Relaxed structures: P4/mmm TaRu(101) on Fm-3m MgO(100)

2 cells of TaRu(101) on 3 of MgO(100), with [010] along [011]; the film is strained by −2.4% and −2.7% in the plane and +2.9% along its normal. The learned potential PET-MAD placed the film on the substrate, for up to three pairs of terminations. DFT then relaxed up to 6 Å on each side of the interface, with the rest of the substrate held and the rest of the film rigid, and the same atoms of each slab alone.

The interface (27 Mg, 27 O, 12 Ru and 12 Ta atoms), relaxed in r2SCAN+rVV10:
78
Lattice="2.9591 0 0 0 8.8772 0 0 0 44.8" pbc="T T F"
Mg 2.956 0 6.917
O 1.477 1.479 6.901
Mg 2.956 2.959 6.917
O 1.477 4.438 6.901
Mg 2.956 5.918 6.917
O 1.477 7.397 6.901
O 2.956 -0.001 9.024
Mg 1.477 1.479 9.005
O 2.956 2.958 9.024
Mg 1.477 4.439 9.005
O 2.956 5.918 9.024
Mg 1.477 7.397 9.005
Mg 2.957 0 11.099
O 1.478 1.479 11.117
Mg 2.957 2.959 11.099
O 1.478 4.438 11.117
Mg 2.957 5.918 11.099
O 1.478 7.397 11.117
O 0 0 13.2
Mg 1.48 1.48 13.2
O 0 2.959 13.2
Mg 1.48 4.439 13.2
O 0 5.918 13.2
Mg 1.48 7.398 13.2
Mg 0 0 15.292
O 1.48 1.48 15.292
Mg 0 2.959 15.292
O 1.48 4.439 15.292
Mg 0 5.918 15.292
O 1.48 7.398 15.292
O 0 0 17.384
Mg 1.48 1.48 17.384
O 0 2.959 17.384
Mg 1.48 4.439 17.384
O 0 5.918 17.384
Mg 1.48 7.398 17.384
O 1.48 1.479 19.46
Mg 0 2.982 19.48
O 1.48 4.464 19.497
Mg 0 5.918 19.498
O 1.48 7.372 19.498
Mg 0 8.854 19.48
Mg 1.48 1.478 21.492
O 0 3.005 21.539
O 0 8.831 21.541
Mg 1.48 4.44 21.64
Mg 1.48 7.396 21.643
O 0 5.918 21.741
O 1.48 1.48 23.428
Mg 0 0.137 23.65
Mg 0 2.824 23.642
O 1.48 4.321 23.883
Mg 2.958 5.915 23.947
O 1.48 7.512 23.888
Ta 1.48 3.827 26.084
Ta 1.48 7.991 26.085
Ru 0.003 1.477 26.413
Ru 0.002 5.903 26.669
Ta 1.482 1.462 28.454
Ru 0.003 3.682 28.605
Ru 0.003 8.132 28.594
Ta 1.482 5.907 28.722
Ru 0.003 1.435 30.744
Ta 1.483 3.589 30.939
Ru 0.002 5.858 30.883
Ta 1.484 8.109 30.952
Ta 1.481 0.946 33.239
Ru 0.001 3.166 33.239
Ta 1.481 5.385 33.239
Ru 0.001 7.604 33.239
Ru 2.957 0.742 35.608
Ta 1.481 2.977 35.556
Ru 2.957 5.181 35.608
Ta 1.481 7.416 35.556
Ru 0.003 2.962 37.66
Ru 0.003 7.4 37.66
Ta 1.481 0.75 37.924
Ta 1.481 5.189 37.924

The strained slab of P4/mmm TaRu(101) alone (12 Ru and 12 Ta atoms), relaxed in r2SCAN+rVV10:
24
Lattice="2.9591 0 0 0 8.8772 0 0 0 25.6" pbc="T T F"
Ta 1.491 3.593 6.947
Ta 1.491 8.031 6.947
Ru 0.011 1.37 7.197
Ru 0.011 5.809 7.197
Ta 1.491 1.383 9.286
Ru 0.011 3.61 9.306
Ta 1.491 5.822 9.286
Ru 0.011 8.049 9.306
Ru 0.011 1.358 11.509
Ru 0.011 5.797 11.509
Ta 1.49 3.549 11.68
Ta 1.49 7.988 11.68
Ta 1.49 0.864 13.959
Ru 0.01 3.083 13.959
Ta 1.49 5.302 13.959
Ru 0.01 7.522 13.959
Ru 0.006 0.66 16.328
Ta 1.49 2.894 16.275
Ru 0.006 5.098 16.328
Ta 1.49 7.333 16.275
Ru 0.012 2.879 18.38
Ru 0.012 7.318 18.38
Ta 1.49 0.667 18.644
Ta 1.49 5.106 18.644
